Relaxed structures from a DFT study of interstitial H near the interface of SiO2 on Si0.75Ge0.25(110) strained to Si

They can include metastable forms and reference structures, such as a clean host or a free molecule. Learned potentials proposed many of the starting structures, and made any amorphous part.

A periodic cell (Ge24H7O73Si128, charge -1), relaxed in r2SCAN:
232
Lattice="10.8886 0 0 0 11.5491 0 -0.1192 0.8476 31.2664" pbc="T T T"
Si 1.559 4.134 0.473
Si 1.482 0.332 0.628
Si 7.896 2.148 0.645
H 9.798 4.125 0.598
Si 7.932 6.098 0.641
Si 2.889 6.061 0.718
Si 1.456 7.899 0.7
Si 2.709 9.888 0.746
Si 6.609 0.206 0.836
Si 2.898 2.21 0.752
Si 6.693 8.052 0.836
Si 8.072 9.938 0.824
Si 6.669 4.138 0.854
Si 10.593 4.129 1.957
Si -0.01 0.316 2.518
Si 9.426 2.163 2.477
Si 9.424 6.079 2.494
Ge 0.003 7.952 2.608
Si 9.542 9.932 2.637
Si 3.987 9.915 2.724
Si 5.335 0.266 2.782
Si 4.019 2.195 2.792
Ge 5.387 4.131 2.824
Si 4.021 6.064 2.762
Ge 5.395 8.004 2.808
Si 1.157 4.187 4.352
Si 1.244 0.303 4.548
Si 8.155 2.199 4.505
Si 8.19 6.055 4.538
Si 6.77 0.301 4.627
Ge 2.563 2.278 4.642
Si 2.624 6.002 4.632
Si 1.306 7.938 4.634
Ge 8.175 9.918 4.613
Si 6.846 4.135 4.674
Si 6.819 7.959 4.692
Ge 2.627 9.915 4.655
Si 10.844 0.264 6.51
Ge 9.479 2.204 6.504
Ge 0.024 4.167 6.468
Si 4.07 6.052 6.504
Si 9.505 6.082 6.492
Si 5.442 0.27 6.568
Ge 4.056 2.218 6.572
Si 5.457 4.152 6.567
Si 5.421 7.982 6.584
Si 10.852 7.989 6.561
Si 4.072 9.91 6.577
Si 9.51 9.905 6.588
Ge 8.12 6.07 8.437
Ge 1.341 0.282 8.473
Si 6.788 0.279 8.492
Si 2.7 2.235 8.531
Si 8.126 2.203 8.479
Si 1.322 4.114 8.487
Si 6.769 4.111 8.5
Ge 2.711 6.054 8.477
Si 1.331 8.003 8.486
Si 6.747 8.017 8.531
Si 2.727 9.885 8.512
Si 8.142 9.91 8.505
Si -0.036 0.283 10.442
Si 9.485 2.199 10.405
Si -0.012 4.095 10.421
Si 4.071 6.096 10.433
Ge 9.539 6.068 10.412
Si 0.012 8.027 10.441
Si 9.512 9.911 10.42
Ge 5.403 11.826 10.449
Si 4.007 2.211 10.468
Ge 5.412 4.134 10.466
Si 5.426 7.997 10.484
Si 4.032 9.873 10.477
Si 8.13 2.202 12.332
Si 2.677 2.198 12.401
Si 1.314 4.112 12.363
Si 6.778 4.104 12.421
Ge 2.675 6.074 12.358
Ge 8.134 6.062 12.397
Si 1.304 8.029 12.416
Si 6.743 8.002 12.441
Si 2.705 9.91 12.426
Ge 8.161 9.908 12.393
Si 1.342 11.816 12.364
Si 6.773 11.843 12.407
Si 4.055 2.18 14.312
Ge 9.519 2.226 14.263
Si 5.424 4.081 14.342
Si 0.008 4.161 14.31
Ge 4.098 6.075 14.337
Si 9.527 6.072 14.322
Si 5.418 11.834 14.331
Si -0.03 7.989 14.365
Si 5.425 8.042 14.4
Si 4.03 9.928 14.397
Si 9.485 9.875 14.383
Ge 0.016 11.79 14.355
Si 1.458 4.108 16.165
Ge 8.076 6.063 16.213
Si 2.779 2.176 16.273
Ge 8.2 2.201 16.281
Si 6.737 4.099 16.281
Si 2.731 6.043 16.274
Si 8.08 9.917 16.273
Si 6.754 11.835 16.265
Si 1.354 11.856 16.344
Ge 1.307 7.98 16.374
Si 6.691 8.029 16.393
Si 2.713 9.93 16.388
Si 0.186 4.201 18.076
Si 9.515 5.947 18.068
Si 4.113 2.188 18.227
Si 9.665 2.331 18.187
Si 4.036 6.001 18.213
Si 9.414 9.978 18.181
Si 5.455 11.806 18.223
Si 5.443 4.117 18.253
Si 10.666 7.98 18.264
Si -0.03 11.819 18.269
Si 5.297 7.955 18.371
Si 4.006 9.981 18.391
H 3.191 2.174 19.404
O 8.627 2.756 19.402
O 8.606 5.511 19.382
O 1.039 4.347 19.498
O 6.439 11.748 19.548
O 6.387 4.116 19.616
O 3.094 6.011 19.566
O 8.538 10.124 19.578
O 0.856 11.588 19.641
O 6.126 7.689 19.796
O 3.131 10.278 19.773
Si 7.968 4.133 19.953
Si 1.91 5.348 20.434
Si 0.279 7.929 20.544
Si 7.434 10.881 20.477
Si 1.776 10.653 20.594
O 1.009 6.551 21.029
O 1.082 9.257 21.019
H 9.846 7.967 21.199
Si 6.132 8.202 21.325
O 6.661 9.732 21.317
O 8.281 4.128 21.514
O 8.09 11.917 21.528
O 2.52 4.508 21.659
O 4.648 8.222 21.991
O 1.972 11.47 21.963
O 7.011 7.225 22.294
O 3.126 2.102 22.593
O 4.973 3.992 22.573
Si 3.378 3.694 22.73
Si 7.718 0.852 23.027
O 6.623 2.031 23.042
Si 8.748 4.612 22.962
O 9.208 6.173 23.022
Si 2.105 0.986 23.169
O 9.993 3.733 23.465
Si 8.12 7.285 23.494
O 0.733 1.706 23.646
Si 6.1 3.442 23.618
Si 4.471 8.344 23.599
O 8.442 8.879 23.662
O 9.058 1.291 23.786
O 7.39 4.396 23.841
O 7.042 11.176 23.8
O 3.233 9.292 23.967
Si 10.237 2.306 24.196
O 2.936 4.072 24.249
O 4.151 6.868 24.205
O 5.846 8.931 24.237
Si 7.252 9.72 24.42
O 2.697 11.776 24.475
H 0.383 9.2 24.827
O 0.799 10.064 24.802
Si 2.396 10.258 24.966
O 5.347 3.326 25.054
O 7.833 6.86 25.051
Si 3.879 3.813 25.553
Si 3.607 6.726 25.732
O 10.149 2.551 25.799
O 2.016 7.078 25.777
O 7.613 9.92 25.98
O 10.29 7.194 26.104
O 9.105 4.901 26.34
O 3.936 5.249 26.311
Si 8.82 6.493 26.292
O 3.264 2.643 26.462
O 2.86 10.006 26.501
H 6.72 12.26 26.508
O 4.393 7.85 26.574
Si 0.825 7.038 26.874
Si 9.491 3.459 26.975
Si 6.789 10.888 27.009
O 5.312 10.29 27.156
Si 4.082 9.278 27.278
O 8.151 2.826 27.633
O 0.976 5.652 27.648
O 8.142 7.043 27.643
O 1.391 1.258 27.768
Si 2.679 2.219 27.899
O 1.005 8.213 27.954
O 10.512 3.593 28.225
O 7.487 10.851 28.463
O 9.879 12.001 28.549
O 2.235 3.578 28.652
Si 0.89 4.465 28.726
O 9.689 9.404 28.728
O 3.781 1.432 28.785
O 3.856 8.904 28.834
O 7.354 4.965 28.927
Si 7.452 3.365 29.001
Si 7.42 6.566 29.008
Si 0.558 12.09 28.954
O 5.936 2.82 29.057
O 5.919 7.184 29.081
Si 0.36 9.146 29.092
O 1.125 10.576 29.11
Si 8.944 10.793 29.115
Si 4.81 2.023 29.89
Si 4.772 8.033 29.86
O 0.758 5.023 30.218
O 8.294 2.911 30.315
O 8.303 7.006 30.299
O 0.689 1.307 30.374
O 0.471 8.517 30.569
O 3.802 7.036 30.683
O 8.87 10.902 30.717
O 5.515 0.857 30.756
O 5.509 9.076 30.845
O 3.988 2.997 30.881
H 3.527 10.746 30.865
H 5.56 5.024 31.013

A periodic cell (Ge24H7O73Si128, charge +1), relaxed in HSE06:
232
Lattice="10.8886 0 0 0 11.5491 0 -0.1192 0.8476 31.2664" pbc="T T T"
Si 1.503 4.104 0.547
Si 1.49 0.326 0.633
Si 7.962 2.173 0.667
Si 2.871 6.033 0.719
Si 7.952 6.138 0.748
Si 1.495 7.899 0.704
Si 2.735 9.894 0.729
Si 2.893 2.215 0.78
Si 6.708 4.155 0.808
Si 8.06 9.992 0.844
Si 6.611 0.263 0.883
Si 6.691 8.095 0.856
Si 0.012 0.321 2.521
Si 9.505 2.219 2.488
Si 0.031 4.128 2.465
Si 9.531 6.043 2.516
Ge 0.024 7.986 2.597
Si 9.538 9.952 2.644
Si 4.042 6.051 2.735
Si 3.985 9.929 2.717
Si 5.336 0.272 2.807
Si 4.049 2.21 2.789
Ge 5.437 4.145 2.811
Ge 5.384 8.013 2.815
Si 8.169 2.205 4.486
Si 1.288 4.18 4.502
Si 8.199 6.062 4.52
Si 1.245 0.293 4.553
Si 6.784 0.31 4.632
Si 2.674 6.06 4.619
Si 1.309 7.96 4.634
Ge 8.185 9.926 4.622
Ge 2.622 2.225 4.655
Si 6.871 4.14 4.673
Si 6.83 7.966 4.683
Ge 2.647 9.922 4.66
Si 10.859 0.26 6.518
Ge 9.472 2.181 6.496
Ge -0.019 4.165 6.505
Si 4.086 6.057 6.515
Si 9.504 6.106 6.482
Si 5.461 0.273 6.573
Ge 4.081 2.224 6.602
Si 5.474 4.16 6.561
Si -0.022 7.996 6.564
Si 5.435 7.986 6.579
Si 4.089 9.915 6.578
Si 9.52 9.907 6.593
Ge 8.123 6.077 8.432
Ge 1.351 0.279 8.479
Si 6.795 0.279 8.498
Si 2.703 2.235 8.539
Si 8.125 2.202 8.476
Si 1.338 4.12 8.487
Si 6.778 4.114 8.496
Ge 2.719 6.064 8.481
Si 1.342 8.011 8.485
Si 6.752 8.022 8.528
Si 2.742 9.886 8.51
Si 8.149 9.913 8.504
Si -0.035 0.282 10.439
Si 9.491 2.198 10.395
Si -0.011 4.095 10.411
Si 4.08 6.099 10.433
Ge 9.549 6.074 10.404
Si 0.02 8.034 10.435
Si 9.516 9.912 10.416
Ge 5.405 11.825 10.449
Si 4.013 2.213 10.469
Ge 5.417 4.136 10.459
Si 5.431 7.999 10.479
Si 4.038 9.871 10.474
Si 8.133 2.202 12.318
Si 1.321 4.11 12.349
Si 2.677 2.196 12.393
Si 6.785 4.102 12.41
Ge 2.675 6.076 12.352
Ge 8.135 6.063 12.386
Si 1.309 8.033 12.407
Si 6.745 8.003 12.432
Si 2.708 9.91 12.417
Ge 8.162 9.909 12.386
Si 1.347 11.814 12.354
Si 6.778 11.845 12.402
Ge 9.524 2.224 14.245
Si 4.057 2.178 14.295
Si 5.423 4.078 14.321
Si 0.01 4.161 14.291
Ge 4.103 6.075 14.328
Si 9.535 6.073 14.306
Ge 0.018 11.787 14.341
Si 5.418 11.834 14.319
Si -0.027 7.99 14.351
Si 5.426 8.045 14.386
Si 4.033 9.929 14.384
Si 9.487 9.872 14.373
Si 1.461 4.104 16.143
Si 6.744 4.095 16.248
Ge 8.075 6.063 16.19
Si 6.753 11.832 16.249
Si 2.78 2.174 16.25
Ge 8.201 2.198 16.26
Si 2.727 6.041 16.259
Si 8.076 9.916 16.254
Si 1.358 11.856 16.325
Ge 1.306 7.979 16.358
Si 6.69 8.029 16.377
Si 2.709 9.931 16.367
Si 9.517 5.941 18.046
Si 0.193 4.202 18.059
Si 4.116 2.187 18.197
Si 9.674 2.332 18.163
Si 5.448 4.109 18.212
Si 4.04 5.987 18.191
Si 10.656 7.981 18.24
Si 9.408 9.981 18.161
Si -0.031 11.819 18.246
Si 5.447 11.802 18.206
Si 5.278 7.953 18.345
Si 3.993 9.981 18.372
H 3.193 2.184 19.37
O 8.64 2.748 19.376
O 8.61 5.496 19.353
O 1.046 4.348 19.476
O 6.428 11.738 19.528
O 6.394 4.101 19.567
O 3.122 5.969 19.553
O 8.529 10.127 19.553
O 0.852 11.593 19.618
O 6.097 7.692 19.772
O 3.113 10.271 19.75
Si 7.968 4.12 19.917
Si 1.92 5.341 20.415
Si 0.283 7.925 20.514
Si 7.421 10.871 20.452
Si 1.762 10.654 20.569
O 1.035 6.562 20.99
O 1.058 9.266 21.004
H 9.855 7.944 21.179
Si 6.116 8.198 21.297
O 6.649 9.723 21.29
O 8.259 4.111 21.482
O 8.076 11.894 21.517
O 2.499 4.514 21.665
O 4.645 8.211 21.987
O 1.935 11.457 21.955
O 7.006 7.223 22.256
O 3.078 2.103 22.583
O 4.948 3.963 22.571
Si 3.351 3.689 22.726
Si 8.715 4.587 22.928
Si 7.696 0.823 23.009
O 6.605 2 23.026
O 9.188 6.143 22.994
Si 2.074 0.98 23.151
Si 8.114 7.272 23.445
O 9.95 3.705 23.452
O 0.696 1.675 23.646
Si 6.079 3.407 23.598
Si 4.468 8.334 23.588
O 8.442 8.861 23.638
O 9.031 1.254 23.786
O 7.361 4.372 23.811
O 7.025 11.15 23.794
O 3.255 9.31 23.962
H 0.404 9.627 24.148
Si 10.2 2.282 24.176
O 4.111 6.875 24.209
O 5.851 8.891 24.236
O 2.936 4.06 24.258
Si 7.248 9.692 24.395
O 2.664 11.769 24.458
O 5.338 3.268 25.043
O 7.827 6.845 25.008
O 0.839 9.869 24.966
Si 2.41 10.251 24.968
Si 3.892 3.802 25.544
Si 3.608 6.696 25.738
O 10.11 2.534 25.787
O 2.009 6.947 25.856
O 7.615 9.89 25.958
O 10.272 7.13 26.135
Si 8.801 6.464 26.234
O 9.027 4.873 26.337
O 4.014 5.234 26.299
O 3.241 2.698 26.512
O 2.897 10.04 26.504
H 6.736 12.232 26.532
O 4.371 7.834 26.586
Si 0.8 7.052 26.909
Si 9.464 3.444 26.951
Si 6.806 10.848 26.995
O 5.34 10.247 27.199
Si 4.087 9.268 27.272
O 8.079 7.035 27.583
O 8.14 2.817 27.662
O 1.403 1.293 27.833
Si 2.66 2.3 27.948
O 0.877 5.799 27.909
O 0.976 8.327 27.879
O 10.485 3.615 28.197
O 7.518 10.781 28.448
O 9.902 11.939 28.536
O 2.171 3.645 28.712
O 3.783 1.544 28.837
Si 0.8 4.489 28.818
O 3.858 8.88 28.837
Si 7.364 6.536 28.909
O 9.668 9.328 28.931
Si 7.501 3.352 29.042
Si 0.562 12.101 28.984
O 5.957 2.927 29.127
O 7.505 4.973 29.061
O 5.889 7.104 29.103
Si 0.404 9.155 29.11
Si 8.943 10.787 29.144
O 1.126 10.592 29.173
Si 4.816 2.122 29.93
H 8.9 7.914 29.933
Si 4.744 7.997 29.86
O 8.345 7.145 30.209
O 8.346 2.879 30.346
O 0.645 1.306 30.411
O 0.554 4.885 30.371
O 0.549 8.457 30.554
O 3.78 7.004 30.684
O 8.833 10.97 30.733
O 5.533 0.963 30.795
O 5.55 8.999 30.831
O 3.996 3.092 30.926
H 3.568 10.751 30.861
H 5.603 5.079 30.974

A periodic cell (Ge24H7O73Si128, charge +1), relaxed in HSE06:
232
Lattice="10.8886 0 0 0 11.5491 0 -0.1192 0.8476 31.2664" pbc="T T T"
Si 1.518 4.099 0.526
Si 1.509 0.332 0.609
Si 7.957 2.071 0.62
Si 8.165 6.34 0.627
Si 1.475 7.924 0.642
Si 2.855 6.05 0.66
Si 2.742 9.894 0.698
Si 2.916 2.211 0.772
Si 6.669 8.096 0.838
Si 8.093 9.945 0.805
Si 6.61 0.176 0.869
Si 6.463 3.853 0.865
H 7.543 4.959 1.168
Si 0.039 4.122 2.44
Si 0.017 0.327 2.497
Si 9.491 2.219 2.462
Si 9.594 6.078 2.508
Ge 0.082 8.009 2.595
Si 9.556 9.945 2.62
Si 3.994 6.056 2.704
Si 3.982 9.902 2.696
Si 5.341 0.242 2.803
Si 3.982 2.135 2.823
Ge 5.385 7.984 2.809
Ge 5.303 4.092 2.879
Si 8.16 2.192 4.465
Si 1.278 4.166 4.493
Si 8.203 6.056 4.479
Si 1.215 0.264 4.554
Si 6.784 0.292 4.626
Si 6.866 4.13 4.646
Si 2.663 6.052 4.613
Si 1.32 7.961 4.645
Ge 8.193 9.914 4.599
Ge 2.578 2.19 4.688
Si 6.833 7.955 4.672
Ge 2.656 9.919 4.652
Si 10.839 0.239 6.518
Ge 9.464 2.172 6.481
Ge -0.026 4.156 6.497
Si 5.479 4.153 6.549
Si 4.086 6.046 6.503
Si 9.492 6.092 6.46
Si 5.465 0.264 6.57
Ge 4.083 2.214 6.601
Si 5.435 7.976 6.568
Si 10.857 7.984 6.559
Si 4.093 9.909 6.572
Si 9.504 9.888 6.588
Ge 8.121 6.067 8.42
Ge 1.347 0.27 8.47
Si 6.794 0.27 8.497
Si 2.702 2.226 8.536
Si 8.124 2.193 8.469
Si 1.336 4.11 8.48
Si 6.776 4.104 8.489
Ge 2.719 6.054 8.472
Si 1.338 8 8.478
Si 6.745 8.009 8.524
Si 2.74 9.876 8.501
Si 8.14 9.899 8.501
Si 9.492 2.19 10.389
Si -0.011 4.087 10.406
Si 4.077 6.089 10.429
Ge 9.548 6.066 10.394
Si 0.02 8.024 10.43
Si 9.515 9.902 10.41
Si -0.035 11.822 10.435
Ge 5.403 11.817 10.446
Si 4.01 2.204 10.467
Ge 5.415 4.126 10.454
Si 5.428 7.989 10.476
Si 4.035 9.863 10.467
Si 8.135 2.194 12.314
Si 1.321 4.102 12.346
Si 2.676 2.188 12.391
Si 6.785 4.094 12.405
Ge 2.676 6.067 12.351
Ge 8.136 6.055 12.378
Si 1.31 8.025 12.403
Si 6.745 7.995 12.429
Si 2.709 9.902 12.413
Ge 8.164 9.9 12.382
Si 1.346 11.805 12.351
Si 6.779 11.837 12.399
Ge 9.526 2.218 14.244
Si 4.059 2.171 14.293
Si 5.426 4.071 14.318
Si 0.013 4.155 14.29
Ge 4.105 6.068 14.327
Si 9.537 6.065 14.298
Si -0.025 7.982 14.347
Ge 0.019 11.78 14.34
Si 5.42 11.827 14.316
Si 5.429 8.037 14.388
Si 4.035 9.922 14.38
Si 9.488 9.864 14.37
Si 1.465 4.099 16.144
Si 2.783 2.167 16.248
Si 6.746 4.09 16.246
Ge 8.08 6.056 16.183
Si 6.759 11.827 16.244
Ge 8.206 2.193 16.263
Si 2.731 6.035 16.261
Si 8.079 9.909 16.252
Si 1.361 11.849 16.324
Ge 1.308 7.973 16.357
Si 6.694 8.021 16.381
Si 2.712 9.923 16.363
Si 9.523 5.938 18.04
Si 0.199 4.197 18.062
Si 4.121 2.178 18.194
Si 9.678 2.329 18.169
Si 5.452 4.102 18.213
Si 4.044 5.98 18.197
Si 10.659 7.977 18.24
Si 9.413 9.977 18.161
Si -0.027 11.815 18.248
Si 5.454 11.793 18.199
Si 5.287 7.943 18.359
Si 4.002 9.973 18.365
O 8.604 5.499 19.338
H 3.197 2.174 19.365
O 8.649 2.753 19.384
O 1.051 4.342 19.479
O 8.534 10.123 19.55
O 6.431 11.726 19.522
O 6.398 4.094 19.567
O 3.124 5.96 19.558
O 0.862 11.591 19.613
O 3.126 10.276 19.738
O 6.096 7.684 19.79
Si 7.972 4.125 19.919
Si 1.922 5.335 20.423
Si 0.289 7.926 20.517
Si 7.427 10.867 20.452
Si 1.777 10.653 20.565
O 1.033 6.557 20.989
O 1.081 9.26 20.984
H 9.862 7.952 21.181
Si 6.117 8.198 21.316
O 6.662 9.718 21.294
O 8.266 4.14 21.482
O 8.077 11.903 21.506
O 2.498 4.517 21.679
O 1.969 11.462 21.94
O 4.639 8.228 21.991
O 6.99 7.225 22.294
O 3.093 2.105 22.58
O 4.949 3.979 22.581
Si 3.355 3.689 22.737
Si 8.723 4.604 22.934
Si 7.701 0.837 22.999
O 6.611 2.017 23.012
O 9.183 6.163 23.019
Si 2.084 0.979 23.143
O 9.961 3.718 23.441
Si 8.1 7.277 23.487
O 0.706 1.686 23.617
Si 6.087 3.419 23.599
Si 4.453 8.347 23.593
O 8.422 8.867 23.667
O 9.033 1.274 23.773
O 7.368 4.383 23.814
O 7.021 11.167 23.778
O 3.216 9.293 23.965
Si 10.213 2.29 24.158
O 4.112 6.88 24.208
O 5.825 8.925 24.243
O 2.94 4.045 24.274
Si 7.23 9.717 24.402
O 2.678 11.785 24.459
H 0.422 9.19 24.638
O 0.798 10.043 24.847
O 5.353 3.279 25.047
Si 2.393 10.27 24.956
O 7.834 6.856 25.055
Si 3.908 3.808 25.555
Si 3.615 6.708 25.74
O 10.137 2.54 25.77
O 2.015 6.972 25.863
O 7.583 9.936 25.965
O 10.297 7.152 26.136
O 9.071 4.883 26.336
O 4.012 5.245 26.301
Si 8.82 6.476 26.279
H 6.645 0.723 26.465
O 3.288 2.706 26.549
O 2.883 10.029 26.49
O 4.384 7.846 26.58
Si 9.482 3.442 26.934
Si 0.814 7.048 26.933
Si 6.764 10.908 26.978
O 5.316 10.276 27.218
Si 4.079 9.276 27.268
O 8.153 2.8 27.623
O 8.154 7.022 27.651
O 1.401 1.321 27.812
O 0.895 5.779 27.903
O 1.003 8.312 27.91
Si 2.664 2.307 27.963
O 10.493 3.599 28.194
O 7.492 10.922 28.424
O 9.884 12.045 28.552
O 2.183 3.647 28.741
O 9.677 9.445 28.727
Si 0.799 4.476 28.819
O 3.855 8.873 28.83
O 3.738 1.529 28.896
Si 7.486 3.341 28.986
O 7.38 4.938 28.952
Si 7.43 6.53 28.989
Si 0.555 12.134 28.965
O 5.971 2.82 29.111
O 5.943 7.146 29.112
Si 0.352 9.199 29.065
O 1.116 10.624 29.14
Si 8.936 10.84 29.079
Si 4.765 7.996 29.835
Si 4.825 2.071 29.946
O 8.343 2.912 30.31
O 8.329 6.919 30.316
O 0.663 1.333 30.4
O 0.546 4.868 30.372
O 0.453 8.546 30.543
O 3.805 6.987 30.662
O 8.839 10.929 30.688
O 5.507 0.886 30.804
O 5.511 9.018 30.843
H 3.576 10.759 30.834
H 5.686 5.255 30.938
O 4.096 3.09 30.987

A periodic cell (Ge24H7O73Si128, net moment 1 μB), relaxed in HSE06:
232
Lattice="10.8886 0 0 0 11.5491 0 -0.1192 0.8476 31.2664" pbc="T T T"
H 9.508 4.714 0.064
Si 8.402 5.64 0.473
Si 1.507 0.318 0.65
Si 1.497 4.084 0.579
Si 7.931 2.114 0.673
Si 2.833 6.028 0.701
Si 1.452 7.899 0.673
Si 2.732 9.87 0.733
Si 2.904 2.2 0.814
Si 6.766 7.944 0.821
Si 8.089 9.884 0.784
Si 6.632 0.166 0.853
Si 6.697 4.099 0.867
Si -0.001 0.308 2.517
Si 9.494 2.212 2.483
Si 0 4.144 2.487
Si 9.48 6.066 2.557
Ge 0.019 7.968 2.601
Si 9.532 9.931 2.622
Si 4.019 6.037 2.722
Si 4.007 9.881 2.705
Si 5.358 0.226 2.787
Si 4.073 2.173 2.807
Ge 5.415 4.131 2.831
Ge 5.42 7.956 2.776
Si 1.245 0.261 4.543
Si 8.158 2.194 4.48
Si 1.287 4.151 4.498
Si 6.786 0.289 4.626
Si 2.665 6.041 4.615
Si 8.191 6.06 4.55
Si 1.306 7.942 4.633
Ge 2.66 9.892 4.649
Ge 8.182 9.904 4.608
Ge 2.621 2.191 4.653
Si 6.861 4.134 4.684
Si 6.814 7.951 4.686
Si 10.856 0.24 6.51
Ge 9.47 2.166 6.487
Ge -0.017 4.148 6.504
Si 4.08 6.043 6.511
Si 9.503 6.09 6.495
Si 5.461 0.258 6.568
Ge 4.077 2.207 6.603
Si 5.469 4.146 6.568
Si -0.024 7.982 6.565
Si 5.424 7.977 6.58
Si 4.083 9.904 6.581
Si 9.513 9.888 6.584
Ge 8.123 6.064 8.441
Ge 1.342 0.27 8.476
Si 6.794 0.267 8.494
Si 2.7 2.223 8.54
Si 8.126 2.19 8.472
Si 1.334 4.108 8.489
Si 6.775 4.102 8.501
Ge 2.715 6.053 8.477
Si 1.339 8.002 8.486
Si 6.748 8.01 8.527
Si 2.736 9.878 8.511
Si 8.146 9.9 8.498
Si 9.487 2.191 10.395
Si -0.014 4.088 10.414
Si 4.077 6.092 10.43
Ge 9.545 6.067 10.41
Si 0.017 8.027 10.436
Si 9.511 9.904 10.413
Si -0.039 11.824 10.439
Ge 5.404 11.818 10.446
Si 4.009 2.205 10.471
Ge 5.414 4.127 10.463
Si 5.429 7.992 10.48
Si 4.035 9.865 10.474
Si 8.13 2.199 12.318
Si 2.674 2.192 12.395
Si 1.318 4.107 12.351
Si 6.78 4.099 12.415
Ge 2.674 6.073 12.35
Ge 8.133 6.06 12.391
Si 1.306 8.03 12.408
Si 6.741 8 12.436
Si 2.707 9.907 12.418
Ge 8.16 9.905 12.386
Si 1.343 11.809 12.355
Si 6.775 11.842 12.401
Ge 9.522 2.226 14.244
Si 4.053 2.178 14.298
Si 5.42 4.078 14.326
Si 0.009 4.162 14.293
Ge 4.099 6.076 14.328
Si 9.531 6.073 14.309
Ge 0.015 11.787 14.342
Si 5.415 11.834 14.318
Si -0.029 7.99 14.352
Si 5.424 8.046 14.393
Si 4.029 9.93 14.386
Si 9.483 9.871 14.374
Si 1.459 4.108 16.146
Ge 8.071 6.068 16.191
Si 6.752 11.837 16.246
Si 2.778 2.177 16.254
Ge 8.199 2.203 16.26
Si 6.739 4.1 16.254
Si 2.726 6.045 16.26
Si 8.074 9.919 16.256
Si 1.354 11.859 16.327
Ge 1.303 7.983 16.361
Si 6.685 8.034 16.388
Si 2.707 9.935 16.37
Si 9.514 5.95 18.044
Si 0.188 4.209 18.059
Si 4.115 2.192 18.2
Si 9.669 2.339 18.164
Si 5.445 4.117 18.221
Si 4.035 5.997 18.195
Si 10.652 7.988 18.243
Si 9.405 9.988 18.164
Si -0.034 11.826 18.249
Si 5.449 11.809 18.201
Si 5.274 7.962 18.362
Si 3.993 9.993 18.373
O 8.601 5.509 19.347
H 3.194 2.184 19.373
O 8.633 2.76 19.373
O 1.039 4.356 19.477
O 3.105 5.986 19.548
O 6.429 11.745 19.522
O 6.391 4.111 19.577
O 8.527 10.135 19.555
O 0.851 11.606 19.618
O 3.122 10.306 19.749
O 6.073 7.7 19.797
Si 7.968 4.133 19.922
Si 1.909 5.354 20.416
Si 0.28 7.944 20.519
Si 7.421 10.883 20.455
Si 1.767 10.674 20.573
O 1.018 6.571 20.989
O 1.08 9.274 20.981
H 9.854 7.978 21.184
Si 6.1 8.218 21.322
O 6.646 9.738 21.291
O 8.278 4.13 21.48
O 8.073 11.917 21.508
O 2.495 4.532 21.661
O 4.628 8.252 22.009
O 1.942 11.482 21.95
O 6.984 7.242 22.284
O 3.07 2.122 22.57
O 4.943 3.983 22.557
Si 3.348 3.704 22.723
Si 8.721 4.618 22.93
Si 7.694 0.849 23.003
O 6.603 2.029 23.012
O 9.18 6.178 22.987
Si 2.066 1.001 23.153
O 9.954 3.737 23.458
Si 8.102 7.292 23.471
O 0.693 1.708 23.644
Si 6.078 3.436 23.587
Si 4.448 8.366 23.615
O 8.42 8.883 23.653
O 9.025 1.29 23.774
O 7.358 4.403 23.797
O 7.014 11.175 23.774
O 3.223 9.324 23.995
Si 10.196 2.309 24.184
O 4.094 6.898 24.216
O 2.934 4.075 24.251
O 5.831 8.93 24.253
Si 7.234 9.728 24.406
O 2.681 11.813 24.46
H 0.405 9.225 24.837
O 0.806 10.093 24.857
O 5.342 3.309 25.032
O 7.837 6.859 25.027
Si 2.401 10.306 24.984
Si 3.892 3.823 25.54
Si 3.577 6.719 25.743
O 10.095 2.559 25.789
O 1.971 6.963 25.845
O 7.602 9.951 25.961
O 10.265 7.19 26.175
O 3.982 5.255 26.296
Si 8.788 6.502 26.289
O 9.069 4.913 26.356
O 3.267 2.693 26.49
O 2.895 10.081 26.516
H 6.637 12.264 26.487
O 4.321 7.865 26.586
Si 0.796 7.056 26.948
Si 9.466 3.471 26.969
Si 6.778 10.901 26.997
O 5.341 10.244 27.232
Si 4.068 9.29 27.302
O 8.041 7.064 27.601
O 8.135 2.861 27.671
O 1.423 1.314 27.82
Si 2.688 2.303 27.932
O 0.878 5.793 27.92
O 1.036 8.329 27.9
O 10.511 3.603 28.199
O 7.523 10.918 28.428
O 9.911 12.051 28.571
O 2.213 3.66 28.675
O 9.718 9.454 28.703
O 3.807 1.543 28.819
Si 0.828 4.473 28.82
O 3.84 8.903 28.864
O 7.495 5.016 29.049
Si 7.329 6.609 28.968
O 5.77 7.042 28.976
Si 0.582 12.138 28.986
O 5.952 2.946 29.141
Si 7.49 3.41 29.053
Si 0.384 9.203 29.072
Si 8.968 10.835 29.088
O 1.145 10.628 29.158
Si 4.717 7.933 29.826
Si 4.824 2.118 29.932
O 8.055 7.275 30.266
O 0.705 1.339 30.415
O 8.326 2.899 30.353
O 0.614 4.835 30.375
O 0.482 8.529 30.536
O 3.715 6.97 30.649
O 8.876 10.91 30.694
O 5.53 0.936 30.777
O 5.577 8.848 30.846
O 3.98 3.061 30.935
H 3.571 10.726 30.87
H 5.609 5.046 31.016
